Relaxed crystal structures

La2MoO6 (C2/m), relaxed in r2SCAN:
{"group": "C2/m", "cell": {"a": 16.22, "b": 3.89, "c": 8.385, "beta": 101.66}, "sites": [["La", "4i", 0.167, 0, 0.0798], ["La", "4i", 0.1769, 0, 0.6071], ["Mo", "4i", 0.4996, 0, 0.2974], ["O", "4i", 0.0041, 0, 0.6872], ["O", "4i", 0.2309, 0, 0.3641], ["O", "4i", 0.2515, 0, 0.8795], ["O", "4i", 0.3934, 0, 0.1793], ["O", "4i", 0.4235, 0, 0.497], ["O", "4i", 0.4327, 0, 0.8425]]}

La2CrO6 (I-42m), relaxed in r2SCAN:
{"group": "I-42m", "cell": {"a": 4.276, "c": 15.538}, "sites": [["La", "4e", 0, 0, 0.3237], ["Cr", "2a", 0, 0, 0], ["O", "4d", 0, 0.5, 0.25], ["O", "8i", 0.2175, 0.2175, 0.0626]]}

La2CrO6 (Ccce), relaxed in r2SCAN:
{"group": "Ccce", "origin": 1, "cell": {"a": 5.858, "b": 15.26, "c": 5.871}, "sites": [["La", "8f", 0, 0.3301, 0], ["Cr", "4a", 0, 0, 0], ["O", "8h", 0.25, 0.25, 0.2578], ["O", "16i", 0.1558, 0.0671, 0.1552]]}

PbZr2O6 (P21/c), relaxed in r2SCAN:
{"group": "P2_1/c", "cell": {"a": 8.043, "b": 5.176, "c": 5.537, "beta": 98.75}, "sites": [["Zr", "4e", 0.3538, 0.0241, 0.7324], ["Pb", "2a", 0, 0, 0], ["O", "4e", 0.2318, 0.3034, 0.5208], ["O", "4e", 0.4652, 0.7505, 0.5294], ["O", "4e", 0.1265, 0.6804, 0.2227]]}

Y2CrO6 (Ccce), relaxed in r2SCAN:
{"group": "Ccce", "origin": 1, "cell": {"a": 5.528, "b": 14.741, "c": 5.544}, "sites": [["Y", "8f", 0, 0.3259, 0], ["Cr", "4a", 0, 0, 0], ["O", "8h", 0.25, 0.25, 0.2591], ["O", "16i", 0.1632, 0.0713, 0.1619]]}

Lu2CrO6 (Ccce), relaxed in r2SCAN:
{"group": "Ccce", "origin": 1, "cell": {"a": 5.412, "b": 14.586, "c": 5.435}, "sites": [["Lu", "8f", 0, 0.3251, 0], ["Cr", "4a", 0, 0, 0], ["O", "8h", 0.25, 0.25, 0.2598], ["O", "16i", 0.1662, 0.0729, 0.1642]]}

Y2MoO6 (C2/m), relaxed in r2SCAN:
{"group": "C2/m", "cell": {"a": 15.847, "b": 3.736, "c": 8.165, "beta": 104.77}, "sites": [["Y", "4i", 0.1761, 0, 0.0832], ["Y", "4i", 0.1813, 0, 0.5941], ["Mo", "4i", 0.5014, 0, 0.2945], ["O", "4i", 0.0019, 0, 0.6777], ["O", "4i", 0.2312, 0, 0.3647], ["O", "4i", 0.2413, 0, 0.8709], ["O", "4i", 0.4029, 0, 0.1292], ["O", "4i", 0.4164, 0, 0.4696], ["O", "4i", 0.4153, 0, 0.8135]]}
